Relaxed crystal structures

GdSeI (Pmmn), relaxed in r2SCAN+D3:
{"group": "Pmmn", "origin": 2, "cell": {"a": 4.285, "b": 5.674, "c": 8.919}, "sites": [["Gd", "2a", 0.25, 0.25, 0.1292], ["Se", "2b", 0.25, 0.75, 0.088], ["I", "2b", 0.25, 0.75, 0.626]]}

YSI (Pmmn), relaxed in r2SCAN+D3:
{"group": "Pmmn", "origin": 2, "cell": {"a": 4.173, "b": 5.335, "c": 9.228}, "sites": [["Y", "2a", 0.25, 0.25, 0.1217], ["S", "2b", 0.25, 0.75, 0.0704], ["I", "2b", 0.25, 0.75, 0.6398]]}

YOI (P4/nmm), relaxed in r2SCAN+D3:
{"group": "P4/nmm", "origin": 2, "cell": {"a": 3.922, "c": 9.23}, "sites": [["Y", "2c", 0.25, 0.25, 0.1176], ["O", "2a", 0.75, 0.25, 0], ["I", "2c", 0.25, 0.25, 0.6771]]}

YOBr (P4/nmm), relaxed in r2SCAN+D3:
{"group": "P4/nmm", "origin": 2, "cell": {"a": 3.831, "c": 8.253}, "sites": [["Y", "2c", 0.25, 0.25, 0.1365], ["O", "2a", 0.75, 0.25, 0], ["Br", "2c", 0.25, 0.25, 0.6659]]}

LaOI (P4/nmm), relaxed in r2SCAN+D3:
{"group": "P4/nmm", "origin": 2, "cell": {"a": 4.153, "c": 9.185}, "sites": [["La", "2c", 0.25, 0.25, 0.1292], ["O", "2a", 0.75, 0.25, 0], ["I", "2c", 0.25, 0.25, 0.667]]}

YOBr (Pmmn), relaxed in r2SCAN+D3:
{"group": "Pmmn", "origin": 2, "cell": {"a": 3.829, "b": 4.145, "c": 8.987}, "sites": [["Y", "2a", 0.25, 0.25, 0.1158], ["O", "2b", 0.25, 0.75, 0.0253], ["Br", "2b", 0.25, 0.75, 0.6539]]}

YOBr (I4/mmm), relaxed in r2SCAN+D3:
{"group": "I4/mmm", "cell": {"a": 3.817, "c": 18.895}, "sites": [["Y", "4e", 0, 0, 0.3099], ["O", "4d", 0, 0.5, 0.25], ["Br", "4e", 0, 0, 0.1025]]}

YOBr (Cmcm), relaxed in r2SCAN+D3:
{"group": "Cmcm", "cell": {"a": 3.815, "b": 17.949, "c": 3.823}, "sites": [["Y", "4c", 0, 0.313, 0.25], ["O", "4c", 0, 0.7499, 0.25], ["Br", "4c", 0, 0.095, 0.25]]}

YSF (P63/mmc), relaxed in r2SCAN+D3:
{"group": "P6_3/mmc", "cell": {"a": 4.028, "c": 16.71}, "sites": [["Y", "2a", 0, 0, 0], ["Y", "2c", "1/3", "2/3", 0.25], ["S", "4f", "1/3", "2/3", 0.0862], ["F", "2b", 0, 0, 0.25], ["F", "2d", "1/3", "2/3", 0.75]]}
